Relaxed structures from a DFT study of interstitial Na at the C core of the basal 90° Shockley partial in SiC (P63mc)

They can include metastable forms and reference structures, such as a clean host or a free molecule. Learned potentials proposed many of the starting structures, and made any amorphous part.

The defect in the dipole's cell (C448NaSi448, net moment 1 μB), relaxed in r2SCAN:
897
Lattice="19.5527 -20.1928 -1.5565 17.7566 20.1928 1.5522 0 0 12.3107" pbc="T T T"
Si 8.973 -2.371 -0.155
C 8.888 -5.489 -0.051
C 5.449 -2.966 -0.05
C 17.572 -17.966 -0.019
Si 19.363 -17.345 -0.016
C 19.454 -15.451 -0.015
Si 15.938 -14.795 -0.014
Si 21.242 -14.826 -0.016
C 15.971 -12.905 -0.013
C 21.285 -12.923 -0.015
Si 14.207 -12.274 -0.012
Si 19.513 -12.289 -0.014
Si 24.853 -12.307 -0.02
C 14.208 -10.402 -0.012
C 19.524 -10.397 -0.012
C 24.868 -10.397 -0.014
Si 12.432 -9.791 -0.013
Si 17.745 -9.766 -0.011
Si 23.085 -9.755 -0.012
Si 28.436 -9.757 -0.015
C 12.418 -7.919 -0.017
C 17.725 -7.874 -0.008
C 23.078 -7.845 -0.009
C 28.443 -7.83 -0.008
Si 8.884 -7.343 -0.028
Si 14.177 -7.285 -0.01
Si 19.494 -7.242 -0.008
Si 24.859 -7.198 -0.008
Si 30.235 -7.204 -0.017
C 14.141 -5.41 -0.007
C 19.443 -5.352 -0.006
C 24.831 -5.286 -0.002
C 30.258 -5.288 -0.021
Si 10.648 -4.884 -0.01
Si 5.393 -4.83 -0.035
Si 15.885 -4.751 -0.004
Si 21.207 -4.707 -0.007
Si 32.077 -4.69 -0.013
Si 26.619 -4.618 0.031
C 10.657 -3.052 0.008
C 15.794 -2.86 0.002
C 21.094 -2.812 -0.009
C 32.156 -2.784 -0.019
Si 3.743 -2.266 -0.019
Si 14.014 -2.259 0.005
Si 19.277 -2.199 -0.003
Si 24.645 -2.116 0.013
Si 30.369 -2.107 -0.03
C 3.852 -0.364 -0.027
C 13.842 -0.369 0.018
C 19.071 -0.313 0
C 35.986 -0.306 -0.013
C 26.564 -2.684 0.091
Si 12.067 0.227 0.052
Si 27.17 0.539 0.37
Si 9.619 0.166 1.285
C 8.056 -2.969 1.395
Si 25.082 0.536 1.404
C 9.066 2.177 1.42
C 20.221 -17.983 1.527
Si 22.031 -17.368 1.53
C 22.12 -15.469 1.523
C 16.805 -15.432 1.523
Si 23.92 -14.851 1.52
Si 18.583 -14.809 1.522
C 13.327 -12.881 1.527
C 18.624 -12.913 1.524
C 23.956 -12.939 1.521
Si 16.858 -12.281 1.525
Si 22.179 -12.295 1.523
C 11.552 -10.409 1.528
C 16.863 -10.399 1.527
C 22.193 -10.395 1.526
C 27.543 -10.405 1.524
Si 9.775 -9.804 1.525
Si 15.087 -9.777 1.528
Si 20.411 -9.762 1.528
Si 25.762 -9.752 1.525
C 9.768 -7.939 1.514
C 15.068 -7.895 1.529
C 20.395 -7.863 1.531
C 25.763 -7.831 1.53
Si 11.536 -7.327 1.527
Si 16.829 -7.258 1.531
Si 22.17 -7.226 1.53
Si 27.55 -7.187 1.535
C 11.522 -5.47 1.531
C 6.255 -5.448 1.513
C 16.78 -5.373 1.535
C 22.123 -5.331 1.533
C 27.556 -5.268 1.547
Si 8.027 -4.844 1.469
Si 13.258 -4.796 1.533
Si 18.534 -4.727 1.534
Si 23.895 -4.676 1.534
Si 29.383 -4.655 1.532
C 2.869 -2.879 1.534
C 13.204 -2.91 1.545
C 18.425 -2.834 1.537
C 23.78 -2.782 1.537
C 29.451 -2.759 1.532
Si 6.302 -2.387 1.505
Si 11.442 -2.336 1.538
Si 16.625 -2.219 1.546
Si 21.945 -2.175 1.535
Si 33.108 -2.174 1.524
C 1.299 -0.322 1.544
C 21.701 -0.293 1.532
C 33.347 -0.281 1.497
Si 19.904 0.328 1.543
Si 35.145 0.335 1.519
Si 29.921 0.395 1.523
Na 7.369 0.953 1.513
C 3.339 2.182 1.54
C 19.733 2.22 1.544
Si 5.16 2.799 1.534
Si 10.818 2.791 1.524
Si 21.476 2.866 1.541
Si 31.855 2.895 1.541
C 5.251 4.699 1.532
C 10.718 4.688 1.538
C 16.079 4.713 1.545
C 21.402 4.75 1.546
C 31.92 4.78 1.541
Si 7.057 5.32 1.513
Si 12.494 5.333 1.544
Si 17.848 5.356 1.544
Si 28.427 5.46 1.547
C 7.08 7.235 1.529
C 12.457 7.238 1.543
C 17.804 7.251 1.544
C 23.123 7.284 1.547
C 28.428 7.324 1.543
Si 10.666 7.864 1.54
Si 16.02 7.871 1.544
Si 21.346 7.888 1.545
Si 26.654 7.918 1.549
C 10.662 9.778 1.543
C 16.01 9.765 1.544
C 21.331 9.765 1.542
C 26.646 9.779 1.54
Si 14.233 10.404 1.544
Si 19.559 10.394 1.543
Si 24.871 10.386 1.541
C 14.25 12.309 1.546
C 19.568 12.282 1.542
C 24.868 12.254 1.535
Si 16.039 12.928 1.545
Si 21.343 12.892 1.539
C 16.089 14.822 1.545
C 21.375 14.768 1.536
Si 17.884 15.446 1.544
C 17.989 17.342 1.546
Si 16.241 17.992 1.546
Si 27.659 -2.092 1.607
C 6.09 -0.616 1.558
C 11.322 -0.444 1.579
C 16.413 -0.332 1.563
Si 3.094 0.287 1.554
Si 14.596 0.282 1.59
C 14.399 2.177 1.556
C 30.081 2.289 1.557
C 24.913 2.387 1.552
Si 16.169 2.822 1.55
Si 26.663 2.993 1.601
C 26.667 4.848 1.573
Si 23.152 5.405 1.551
C 28.152 -0.239 1.737
C 8.734 -0.52 2.71
Si 8.87 -2.329 2.941
Si 8.885 -7.332 3.046
C 8.885 -5.47 3.022
Si 24.686 -2.119 3.045
C 24.415 -0.237 3.001
C 30.812 -0.249 3.013
Si 32.554 0.361 3.049
Si 8.005 2.811 3.049
C 7.97 4.688 3.043
C 17.566 -17.964 3.061
Si 19.358 -17.341 3.063
C 19.45 -15.448 3.062
Si 15.948 -14.781 3.063
Si 21.239 -14.823 3.06
C 15.978 -12.897 3.065
C 21.283 -12.921 3.061
Si 14.21 -12.276 3.067
Si 19.512 -12.288 3.064
Si 24.855 -12.307 3.059
C 14.21 -10.404 3.068
C 19.523 -10.396 3.066
C 24.869 -10.397 3.064
Si 12.435 -9.795 3.066
Si 17.744 -9.767 3.067
Si 23.086 -9.755 3.065
Si 28.436 -9.757 3.066
C 12.423 -7.928 3.063
C 17.724 -7.875 3.07
C 23.079 -7.845 3.068
C 28.443 -7.829 3.075
Si 14.178 -7.286 3.068
Si 19.492 -7.242 3.07
Si 24.86 -7.199 3.069
Si 30.235 -7.204 3.076
C 14.143 -5.41 3.072
C 19.44 -5.353 3.073
C 24.834 -5.29 3.07
C 30.26 -5.289 3.083
Si 5.404 -4.826 3.071
Si 10.637 -4.841 3.055
Si 15.883 -4.748 3.076
Si 21.204 -4.709 3.072
Si 32.084 -4.697 3.073
Si 26.622 -4.62 3.076
C 5.478 -2.961 3.087
C 10.618 -2.97 3.064
C 15.787 -2.856 3.085
C 21.088 -2.817 3.073
C 32.175 -2.803 3.076
C 26.572 -2.688 3.079
Si 3.764 -2.263 3.081
Si 13.999 -2.251 3.096
Si 19.273 -2.2 3.078
Si 30.407 -2.111 3.068
C 3.877 -0.361 3.131
C 19.059 -0.316 3.076
C 35.978 -0.304 3.072
Si 0.475 0.317 3.09
Si 17.262 0.31 3.092
Si 22.561 0.36 3.051
C 6.073 2.123 3.059
C 11.687 2.12 3.102
C 17.082 2.204 3.087
C 22.36 2.247 3.082
C 32.705 2.255 3.073
C 27.526 2.379 3.147
Si 13.475 2.782 3.1
Si 18.835 2.844 3.082
Si 24.075 2.931 3.102
Si 34.48 2.871 3.072
Si 29.275 3 3.091
C 13.392 4.684 3.086
C 18.749 4.731 3.083
C 24.035 4.802 3.101
C 29.301 4.852 3.082
Si 9.787 5.303 3.073
Si 15.17 5.337 3.086
Si 20.507 5.375 3.083
Si 25.786 5.447 3.107
Si 31.07 5.438 3.08
C 9.768 7.223 3.079
C 15.13 7.241 3.084
C 20.468 7.263 3.083
C 25.773 7.313 3.091
Si 7.983 7.87 3.073
Si 13.343 7.867 3.085
Si 18.688 7.878 3.082
Si 23.998 7.906 3.086
Si 29.312 7.921 3.082
C 13.336 9.771 3.085
C 18.674 9.764 3.082
C 23.986 9.772 3.08
Si 11.557 10.423 3.083
Si 16.901 10.399 3.083
Si 22.215 10.392 3.08
C 11.569 12.345 3.085
C 16.917 12.296 3.083
C 22.219 12.272 3.078
Si 18.697 12.915 3.082
Si 23.994 12.875 3.073
Si 13.366 12.952 3.084
C 18.745 14.804 3.083
C 13.407 14.851 3.084
Si 20.531 15.419 3.08
Si 15.216 15.466 3.084
C 15.317 17.364 3.084
Si 18.891 17.973 3.088
C 13.736 -0.368 3.156
Si 5.668 0.178 3.159
Si 11.858 0.212 3.213
Si 27.873 0.566 3.442
Si 8.411 0.209 4.338
C 8.079 -2.998 4.511
Si 29.963 0.542 4.47
C 8.822 2.1 4.545
C 20.22 -17.977 4.6
Si 22.029 -17.357 4.602
C 22.117 -15.462 4.598
C 16.802 -15.433 4.602
Si 18.581 -14.808 4.601
Si 23.918 -14.85 4.593
C 13.324 -12.888 4.606
C 18.623 -12.912 4.603
C 23.955 -12.938 4.595
Si 16.857 -12.28 4.605
Si 22.179 -12.295 4.6
C 11.552 -10.409 4.605
C 16.862 -10.398 4.607
C 22.193 -10.394 4.603
C 27.542 -10.406 4.602
Si 9.776 -9.805 4.599
Si 15.087 -9.775 4.607
Si 20.411 -9.761 4.605
Si 25.762 -9.752 4.603
C 9.769 -7.942 4.585
C 15.067 -7.892 4.608
C 20.396 -7.861 4.608
C 25.762 -7.829 4.608
Si 11.534 -7.325 4.595
Si 16.828 -7.257 4.61
Si 22.172 -7.223 4.608
Si 27.545 -7.177 4.614
C 6.265 -5.464 4.599
C 11.517 -5.465 4.593
C 16.779 -5.372 4.614
C 22.129 -5.326 4.61
C 27.534 -5.244 4.626
Si 8.031 -4.859 4.562
Si 13.256 -4.8 4.611
Si 18.533 -4.727 4.613
Si 23.906 -4.669 4.608
Si 29.337 -4.604 4.608
C 2.872 -2.874 4.62
C 13.196 -2.919 4.625
C 18.422 -2.835 4.617
C 23.814 -2.766 4.6
C 29.333 -2.631 4.604
Si 11.425 -2.372 4.639
Si 6.39 -2.306 4.598
Si 16.625 -2.218 4.624
Si 21.956 -2.173 4.604
Si 33.118 -2.175 4.606
C 1.319 -0.32 4.644
C 16.426 -0.332 4.633
C 21.702 -0.293 4.581
C 33.346 -0.282 4.604
Si 19.902 0.328 4.605
Si 35.142 0.337 4.613
Si 25.122 0.387 4.6
C 3.359 2.187 4.629
C 14.415 2.18 4.634
C 19.729 2.22 4.619
C 24.961 2.285 4.633
C 30.138 2.392 4.619
Si 10.708 2.689 4.617
Si 5.203 2.774 4.622
Si 16.175 2.825 4.627
Si 21.469 2.866 4.618
Si 31.888 2.938 4.614
C 10.67 4.627 4.618
C 5.261 4.685 4.612
C 16.083 4.715 4.624
C 21.399 4.751 4.622
C 26.665 4.835 4.649
C 31.94 4.81 4.616
Si 7.064 5.312 4.605
Si 12.467 5.301 4.622
Si 17.85 5.357 4.622
Si 23.146 5.418 4.627
Si 28.427 5.449 4.631
C 7.082 7.232 4.61
C 12.444 7.22 4.62
C 17.806 7.252 4.622
C 23.119 7.292 4.624
C 28.428 7.317 4.623
Si 10.661 7.862 4.62
Si 16.021 7.871 4.622
Si 21.344 7.891 4.622
Si 26.654 7.917 4.627
C 10.662 9.777 4.621
C 16.01 9.766 4.622
C 21.33 9.768 4.619
C 26.647 9.777 4.617
Si 14.233 10.407 4.622
Si 19.559 10.395 4.62
Si 24.872 10.388 4.617
C 14.25 12.312 4.623
C 19.57 12.284 4.62
C 24.871 12.258 4.611
Si 16.039 12.93 4.622
Si 21.346 12.895 4.618
C 16.089 14.823 4.623
C 21.382 14.773 4.619
Si 17.885 15.447 4.623
C 17.989 17.345 4.628
Si 16.239 17.992 4.626
Si 27.38 -2.064 4.673
C 6.603 -0.407 4.662
Si 3.128 0.296 4.677
Si 14.619 0.285 4.655
Si 26.67 2.975 4.675
C 26.895 -0.233 4.799
C 11.043 -0.541 4.87
C 9.492 -0.543 5.609
Si 8.982 -2.38 5.998
C 17.568 -17.964 6.134
Si 19.358 -17.338 6.136
C 19.451 -15.446 6.139
Si 15.938 -14.794 6.141
Si 21.239 -14.82 6.137
C 15.971 -12.904 6.143
C 21.283 -12.919 6.139
Si 14.207 -12.274 6.143
Si 19.512 -12.287 6.141
Si 24.854 -12.307 6.135
C 14.207 -10.402 6.144
C 19.523 -10.395 6.144
C 24.867 -10.397 6.141
Si 12.432 -9.79 6.144
Si 17.745 -9.765 6.145
Si 23.085 -9.755 6.143
Si 28.436 -9.758 6.141
C 12.416 -7.918 6.142
C 17.725 -7.873 6.148
C 23.078 -7.845 6.146
C 28.443 -7.83 6.147
Si 8.887 -7.351 6.123
Si 14.175 -7.283 6.148
Si 19.493 -7.241 6.148
Si 24.859 -7.198 6.147
Si 30.234 -7.204 6.139
C 8.894 -5.503 6.099
C 30.257 -5.288 6.134
Si 10.65 -4.888 6.145
Si 5.41 -4.813 6.131
Si 21.206 -4.707 6.148
Si 32.076 -4.69 6.142
C 5.492 -2.925 6.13
C 21.094 -2.811 6.146
C 32.154 -2.784 6.135
Si 30.368 -2.107 6.125
C 24.238 -0.262 6.104
C 35.987 -0.305 6.146
C 30.631 -0.215 6.077
Si 22.497 0.351 6.13
Si 32.482 0.372 6.12
Si 7.961 2.727 6.114
C 7.963 4.652 6.136
C 14.137 -5.406 6.154
C 19.442 -5.352 6.15
C 24.831 -5.286 6.153
Si 15.881 -4.749 6.154
Si 26.619 -4.618 6.187
C 10.661 -3.058 6.163
C 15.785 -2.858 6.163
C 26.564 -2.684 6.246
Si 14 -2.254 6.169
Si 3.785 -2.244 6.155
Si 19.276 -2.198 6.153
Si 24.645 -2.116 6.168
C 13.802 -0.366 6.195
C 4.041 -0.349 6.211
C 19.07 -0.313 6.156
Si 0.47 0.322 6.163
Si 17.258 0.311 6.172
C 6.102 2.137 6.177
C 11.705 2.122 6.158
C 17.081 2.204 6.168
C 22.351 2.246 6.153
C 32.692 2.257 6.151
C 27.515 2.355 6.226
Si 13.48 2.794 6.163
Si 18.836 2.841 6.162
Si 24.069 2.935 6.155
Si 29.267 2.949 6.174
Si 34.473 2.869 6.152
C 13.393 4.689 6.161
C 18.749 4.729 6.161
C 24.032 4.804 6.159
C 29.294 4.821 6.168
Si 9.768 5.287 6.152
Si 15.17 5.339 6.16
Si 20.508 5.374 6.161
Si 25.786 5.445 6.181
Si 31.063 5.426 6.158
C 9.764 7.215 6.155
C 15.13 7.241 6.16
C 20.468 7.262 6.161
C 25.773 7.311 6.167
Si 7.982 7.869 6.152
Si 13.341 7.862 6.159
Si 18.689 7.878 6.161
Si 23.998 7.905 6.163
Si 29.312 7.922 6.16
C 13.337 9.767 6.159
C 18.675 9.765 6.16
C 23.987 9.771 6.157
Si 11.559 10.417 6.161
Si 16.901 10.399 6.16
Si 22.215 10.391 6.158
C 11.574 12.333 6.164
C 16.917 12.296 6.161
C 22.22 12.27 6.156
Si 13.368 12.949 6.164
Si 18.699 12.916 6.159
Si 23.996 12.866 6.154
C 13.413 14.847 6.166
C 18.747 14.805 6.161
Si 20.532 15.424 6.161
Si 15.219 15.465 6.163
C 15.323 17.362 6.165
Si 18.896 17.975 6.172
Si 5.931 0.235 6.256
Si 12.005 0.224 6.25
Si 27.17 0.539 6.525
Si 9.424 0.204 7.405
C 8.073 -3.029 7.536
Si 8.032 -4.878 7.62
C 33.34 -0.281 7.65
Si 25.082 0.536 7.559
C 8.977 2.099 7.59
C 20.215 -17.979 7.674
Si 22.024 -17.357 7.673
C 22.115 -15.462 7.675
C 16.804 -15.432 7.679
Si 18.582 -14.807 7.678
Si 23.916 -14.847 7.669
C 13.328 -12.882 7.683
C 18.624 -12.912 7.68
C 23.954 -12.937 7.674
Si 16.857 -12.281 7.681
Si 22.178 -12.294 7.678
C 11.552 -10.41 7.684
C 16.862 -10.398 7.682
C 22.193 -10.394 7.682
C 27.543 -10.406 7.679
Si 9.775 -9.805 7.681
Si 15.087 -9.776 7.684
Si 20.41 -9.762 7.683
Si 25.762 -9.753 7.68
C 9.768 -7.941 7.671
C 15.068 -7.894 7.685
C 20.395 -7.863 7.686
C 25.763 -7.831 7.685
Si 11.534 -7.324 7.686
Si 16.828 -7.257 7.687
Si 22.17 -7.226 7.685
Si 27.549 -7.187 7.69
C 6.258 -5.458 7.669
C 11.514 -5.464 7.693
C 16.779 -5.372 7.691
C 22.123 -5.331 7.688
C 27.556 -5.268 7.702
Si 13.248 -4.787 7.692
Si 18.533 -4.727 7.69
Si 23.895 -4.676 7.69
Si 29.382 -4.655 7.687
C 2.877 -2.876 7.684
C 13.177 -2.896 7.708
C 18.423 -2.834 7.693
C 23.781 -2.782 7.692
C 29.45 -2.759 7.687
Si 6.372 -2.362 7.678
Si 11.405 -2.311 7.698
Si 16.622 -2.217 7.702
Si 21.946 -2.175 7.689
Si 33.104 -2.174 7.678
C 1.323 -0.319 7.692
C 16.409 -0.331 7.719
C 21.703 -0.293 7.687
Si 3.134 0.299 7.702
Si 14.589 0.285 7.747
Si 19.907 0.329 7.697
Si 35.135 0.337 7.669
Si 29.919 0.395 7.678
C 3.345 2.194 7.694
C 14.397 2.179 7.713
C 19.735 2.221 7.699
C 30.08 2.289 7.712
C 24.913 2.387 7.707
Si 5.178 2.794 7.689
Si 10.764 2.759 7.683
Si 16.167 2.822 7.705
Si 21.477 2.866 7.696
Si 31.854 2.895 7.696
C 5.249 4.698 7.686
C 10.696 4.663 7.694
C 16.078 4.713 7.701
C 21.403 4.75 7.701
C 26.667 4.848 7.728
C 31.92 4.781 7.696
Si 7.058 5.312 7.669
Si 12.479 5.318 7.699
Si 17.847 5.356 7.699
Si 23.152 5.405 7.706
Si 28.428 5.46 7.703
C 7.08 7.234 7.685
C 12.449 7.228 7.698
C 17.804 7.251 7.699
C 23.123 7.284 7.702
C 28.429 7.323 7.698
Si 10.66 7.857 7.696
Si 16.019 7.871 7.699
Si 21.347 7.888 7.699
Si 26.654 7.918 7.704
C 10.661 9.774 7.699
C 16.01 9.765 7.699
C 21.332 9.765 7.697
C 26.647 9.778 7.695
Si 14.232 10.403 7.7
Si 19.561 10.396 7.698
Si 24.871 10.384 7.696
C 24.87 12.249 7.691
C 14.251 12.309 7.701
C 19.573 12.285 7.697
Si 16.039 12.928 7.7
Si 21.349 12.897 7.695
C 16.089 14.822 7.701
C 21.389 14.778 7.694
Si 17.884 15.446 7.7
C 17.988 17.342 7.705
Si 16.241 17.992 7.703
Si 27.659 -2.092 7.762
C 11.179 -0.419 7.781
Si 26.664 2.993 7.757
C 6.747 -0.525 7.9
C 28.151 -0.239 7.893
C 8.278 -0.525 8.66
Si 8.807 -2.358 9.08
Si 7.944 2.719 9.127
C 17.566 -17.965 9.215
Si 19.357 -17.342 9.215
C 19.45 -15.449 9.217
Si 15.949 -14.781 9.22
Si 21.239 -14.823 9.216
C 15.978 -12.897 9.221
C 21.283 -12.921 9.217
Si 14.21 -12.276 9.223
Si 19.512 -12.288 9.22
Si 24.855 -12.308 9.212
C 14.209 -10.404 9.223
C 19.523 -10.397 9.222
C 24.869 -10.398 9.219
Si 12.434 -9.794 9.222
Si 17.744 -9.767 9.223
Si 23.086 -9.756 9.221
Si 28.436 -9.757 9.22
C 12.422 -7.926 9.22
C 17.725 -7.875 9.225
C 23.079 -7.845 9.224
C 28.442 -7.83 9.23
Si 8.885 -7.338 9.205
Si 14.178 -7.284 9.222
Si 19.493 -7.242 9.225
Si 24.86 -7.199 9.224
Si 30.234 -7.204 9.231
C 8.88 -5.477 9.184
C 14.14 -5.407 9.226
C 19.441 -5.354 9.228
C 24.834 -5.29 9.225
C 30.259 -5.289 9.239
Si 5.405 -4.824 9.215
Si 10.621 -4.831 9.213
Si 15.881 -4.747 9.23
Si 21.205 -4.709 9.227
Si 32.083 -4.697 9.228
Si 26.622 -4.62 9.231
C 5.484 -2.947 9.217
C 10.577 -2.936 9.227
C 15.782 -2.854 9.239
C 21.089 -2.817 9.227
C 32.174 -2.803 9.231
C 26.573 -2.688 9.234
Si 3.769 -2.257 9.222
Si 13.991 -2.248 9.25
Si 19.275 -2.2 9.231
Si 24.686 -2.119 9.2
Si 30.406 -2.111 9.224
C 3.946 -0.354 9.239
C 19.063 -0.316 9.229
C 35.966 -0.303 9.214
C 24.416 -0.237 9.157
C 30.81 -0.249 9.169
Si 0.458 0.321 9.22
Si 17.268 0.312 9.242
Si 22.561 0.36 9.206
Si 32.551 0.361 9.204
C 6.063 2.129 9.212
C 17.085 2.205 9.24
C 22.36 2.247 9.238
C 32.704 2.255 9.229
Si 18.837 2.845 9.236
Si 34.478 2.871 9.226
Si 29.275 3 9.247
C 7.957 4.645 9.187
C 13.388 4.683 9.24
C 18.75 4.731 9.237
C 29.301 4.852 9.237
Si 9.765 5.281 9.226
Si 15.168 5.337 9.24
Si 20.508 5.375 9.238
Si 31.07 5.437 9.236
C 9.762 7.211 9.234
C 15.128 7.24 9.239
C 20.469 7.263 9.238
C 25.773 7.313 9.247
Si 7.982 7.868 9.226
Si 13.34 7.862 9.239
Si 18.689 7.879 9.237
Si 23.998 7.904 9.241
Si 29.312 7.92 9.238
C 13.335 9.768 9.239
C 18.675 9.765 9.236
C 23.986 9.77 9.235
Si 11.556 10.421 9.237
Si 16.902 10.399 9.237
Si 22.214 10.39 9.235
C 11.568 12.344 9.24
C 16.918 12.296 9.238
C 22.219 12.268 9.233
Si 18.699 12.916 9.236
Si 23.993 12.867 9.228
Si 13.365 12.951 9.238
C 18.748 14.804 9.237
C 13.406 14.851 9.238
Si 20.534 15.423 9.233
Si 15.214 15.465 9.238
C 15.312 17.363 9.237
Si 18.898 17.975 9.239
C 13.725 -0.364 9.306
Si 5.748 0.234 9.269
C 11.68 2.122 9.252
C 27.526 2.379 9.303
Si 13.471 2.784 9.251
Si 24.075 2.931 9.257
C 24.035 4.802 9.256
Si 25.786 5.447 9.262
Si 11.847 0.22 9.362
Si 27.872 0.566 9.598
Si 8.321 0.212 10.492
Si 29.964 0.542 10.627
Si 23.917 -14.848 10.747
C 9.767 -7.939 10.745
Si 11.532 -7.321 10.75
C 6.258 -5.47 10.746
C 11.512 -5.457 10.746
Si 8.02 -4.862 10.72
C 8.054 -2.996 10.672
C 21.702 -0.293 10.736
Si 3.072 0.299 10.75
C 8.807 2.087 10.657
Si 7.061 5.307 10.737
C 20.219 -17.983 10.753
Si 22.025 -17.365 10.752
C 22.118 -15.467 10.753
C 16.803 -15.435 10.758
Si 18.582 -14.81 10.758
C 13.324 -12.888 10.762
C 18.624 -12.914 10.759
C 23.955 -12.937 10.751
Si 16.858 -12.281 10.761
Si 22.179 -12.295 10.756
C 11.552 -10.409 10.76
C 16.863 -10.398 10.762
C 22.193 -10.395 10.759
C 27.542 -10.407 10.756
Si 9.775 -9.804 10.757
Si 15.087 -9.775 10.761
Si 20.411 -9.761 10.761
Si 25.762 -9.752 10.759
C 15.068 -7.893 10.761
C 20.397 -7.861 10.763
C 25.762 -7.83 10.764
Si 16.829 -7.257 10.764
Si 22.173 -7.223 10.763
Si 27.545 -7.177 10.769
C 16.781 -5.373 10.767
C 22.13 -5.326 10.765
C 27.534 -5.244 10.781
Si 13.254 -4.799 10.765
Si 18.534 -4.728 10.767
Si 23.906 -4.669 10.763
Si 29.337 -4.604 10.764
C 2.858 -2.882 10.751
C 13.19 -2.918 10.777
C 18.425 -2.835 10.77
C 23.814 -2.766 10.755
C 29.333 -2.631 10.76
Si 11.42 -2.364 10.795
Si 6.356 -2.319 10.758
Si 16.629 -2.218 10.774
Si 21.957 -2.173 10.759
Si 33.118 -2.175 10.76
Si 27.38 -2.064 10.829
C 6.543 -0.417 10.818
C 1.285 -0.321 10.756
C 16.436 -0.331 10.779
C 33.346 -0.283 10.758
Si 14.636 0.288 10.793
Si 19.903 0.328 10.759
Si 35.141 0.336 10.764
Si 25.121 0.387 10.756
C 3.342 2.189 10.766
C 14.421 2.182 10.781
C 19.729 2.22 10.774
C 24.96 2.285 10.789
C 30.138 2.391 10.775
Si 10.708 2.686 10.762
Si 5.185 2.788 10.761
Si 16.18 2.827 10.778
Si 21.469 2.866 10.774
Si 31.888 2.938 10.77
Si 26.67 2.975 10.831
C 10.665 4.622 10.773
C 5.253 4.692 10.763
C 16.084 4.716 10.777
C 21.4 4.751 10.777
C 26.665 4.835 10.804
C 31.94 4.809 10.772
Si 12.465 5.299 10.776
Si 17.851 5.358 10.776
Si 23.146 5.418 10.783
Si 28.428 5.449 10.786
C 7.081 7.229 10.76
C 12.442 7.219 10.776
C 17.806 7.252 10.776
C 23.119 7.291 10.78
C 28.428 7.316 10.779
Si 10.659 7.86 10.771
Si 16.021 7.872 10.776
Si 21.344 7.891 10.777
Si 26.655 7.916 10.783
C 10.661 9.776 10.775
C 16.01 9.766 10.775
C 21.33 9.766 10.774
C 26.647 9.776 10.773
Si 14.233 10.406 10.776
Si 19.559 10.395 10.775
Si 24.872 10.385 10.772
C 14.25 12.312 10.777
C 19.57 12.284 10.775
C 24.87 12.253 10.766
Si 16.038 12.929 10.776
Si 21.346 12.893 10.772
C 16.087 14.822 10.776
C 21.384 14.772 10.77
Si 17.882 15.446 10.774
C 17.982 17.343 10.772
Si 16.234 17.992 10.774
C 11.047 -0.53 11.002
C 26.895 -0.233 10.955
C 9.505 -0.542 11.709
C 30.634 -0.216 12.233
Si 8 2.785 12.206
C 24.238 -0.262 12.26
Si 5.631 0.19 12.28
Si 0.468 0.317 12.308
Si 17.26 0.31 12.325
Si 22.496 0.351 12.286
Si 32.486 0.371 12.277
C 6.06 2.127 12.309
C 11.725 2.123 12.3
C 17.081 2.204 12.322
C 22.351 2.246 12.308
C 32.694 2.256 12.308
Si 13.494 2.799 12.311
Si 18.836 2.841 12.317
Si 24.069 2.935 12.311
Si 29.267 2.949 12.33
Si 34.476 2.867 12.309
C 7.964 4.674 12.281
C 13.398 4.693 12.315
C 18.749 4.729 12.316
C 24.032 4.804 12.315
C 29.294 4.821 12.323
Si 9.78 5.299 12.306
Si 15.175 5.342 12.314
Si 20.508 5.373 12.317
Si 25.786 5.444 12.336
Si 31.063 5.426 12.314
C 9.766 7.22 12.311
C 15.132 7.243 12.314
C 20.468 7.262 12.316
C 25.773 7.311 12.323
Si 7.982 7.869 12.303
Si 13.344 7.865 12.312
Si 18.689 7.878 12.316
Si 23.998 7.905 12.319
Si 29.312 7.922 12.315
C 13.338 9.769 12.313
C 18.674 9.764 12.314
C 23.987 9.771 12.313
Si 11.559 10.418 12.314
Si 16.9 10.398 12.315
Si 22.214 10.389 12.313
C 11.574 12.334 12.318
C 16.915 12.295 12.315
C 22.218 12.267 12.311
Si 13.368 12.949 12.318
Si 18.696 12.914 12.314
Si 23.994 12.862 12.305
C 13.413 14.847 12.32
C 18.742 14.802 12.312
Si 20.525 15.418 12.307
Si 15.219 15.464 12.317
C 15.323 17.362 12.318
Si 18.884 17.973 12.31
C 27.515 2.355 12.382
